Relaxed crystal structures

PrSF (P4/nmm), relaxed in PBE:
{"group": "P4/nmm", "origin": 2, "cell": {"a": 3.995, "c": 7.038}, "sites": [["Pr", "2c", 0.25, 0.25, 0.2302], ["S", "2c", 0.25, 0.25, 0.6472], ["F", "2a", 0.75, 0.25, 0]]}

NbSiAs (P4/nmm), relaxed in PBE:
{"group": "P4/nmm", "origin": 2, "cell": {"a": 3.511, "c": 7.953}, "sites": [["Nb", "2c", 0.25, 0.25, 0.2538], ["As", "2c", 0.25, 0.25, 0.6119], ["Si", "2a", 0.75, 0.25, 0]]}

NbBeSi (P4/nmm), relaxed in PBE:
{"group": "P4/nmm", "origin": 2, "cell": {"a": 3.535, "c": 6.32}, "sites": [["Nb", "2c", 0.25, 0.25, 0.3369], ["Si", "2c", 0.25, 0.25, 0.7598], ["Be", "2a", 0.75, 0.25, 0]]}

MoBeSi (P4/nmm), relaxed in PBE:
{"group": "P4/nmm", "origin": 2, "cell": {"a": 3.455, "c": 6.194}, "sites": [["Mo", "2c", 0.25, 0.25, 0.3251], ["Si", "2c", 0.25, 0.25, 0.747], ["Be", "2a", 0.75, 0.25, 0]]}

NbSiP (P4/nmm), relaxed in PBE:
{"group": "P4/nmm", "origin": 2, "cell": {"a": 3.43, "c": 7.778}, "sites": [["Nb", "2c", 0.25, 0.25, 0.2641], ["P", "2c", 0.25, 0.25, 0.6073], ["Si", "2a", 0.75, 0.25, 0]]}

VCrH (P4/nmm), relaxed in PBE:
{"group": "P4/nmm", "origin": 2, "cell": {"a": 2.914, "c": 6.498}, "sites": [["V", "2c", 0.25, 0.25, 0.1665], ["Cr", "2c", 0.25, 0.25, 0.6051], ["H", "2a", 0.75, 0.25, 0]]}

TiCrSi (P4/nmm), relaxed in PBE:
{"group": "P4/nmm", "origin": 2, "cell": {"a": 3.499, "c": 6.777}, "sites": [["Ti", "2c", 0.25, 0.25, 0.3567], ["Si", "2c", 0.25, 0.25, 0.7411], ["Cr", "2a", 0.75, 0.25, 0]]}

TiVSi (P4/nmm), relaxed in PBE:
{"group": "P4/nmm", "origin": 2, "cell": {"a": 3.539, "c": 6.962}, "sites": [["Ti", "2c", 0.25, 0.25, 0.3618], ["Si", "2c", 0.25, 0.25, 0.7375], ["V", "2a", 0.75, 0.25, 0]]}

ZrCrSi (P4/nmm), relaxed in PBE:
{"group": "P4/nmm", "origin": 2, "cell": {"a": 3.702, "c": 7.021}, "sites": [["Zr", "2c", 0.25, 0.25, 0.3523], ["Si", "2c", 0.25, 0.25, 0.7594], ["Cr", "2a", 0.75, 0.25, 0]]}

ZrCrSi (P4/nmm), no spin, relaxed in PBE:
{"group": "P4/nmm", "origin": 2, "cell": {"a": 3.668, "c": 7.008}, "sites": [["Zr", "2c", 0.25, 0.25, 0.3522], ["Si", "2c", 0.25, 0.25, 0.7619], ["Cr", "2a", 0.75, 0.25, 0]]}

V2H (P4/nmm), relaxed in PBE:
{"group": "P4/nmm", "origin": 2, "cell": {"a": 3.087, "c": 6.158}, "sites": [["V", "2c", 0.25, 0.25, 0.1484], ["V", "2c", 0.25, 0.25, 0.6148], ["H", "2a", 0.75, 0.25, 0]]}
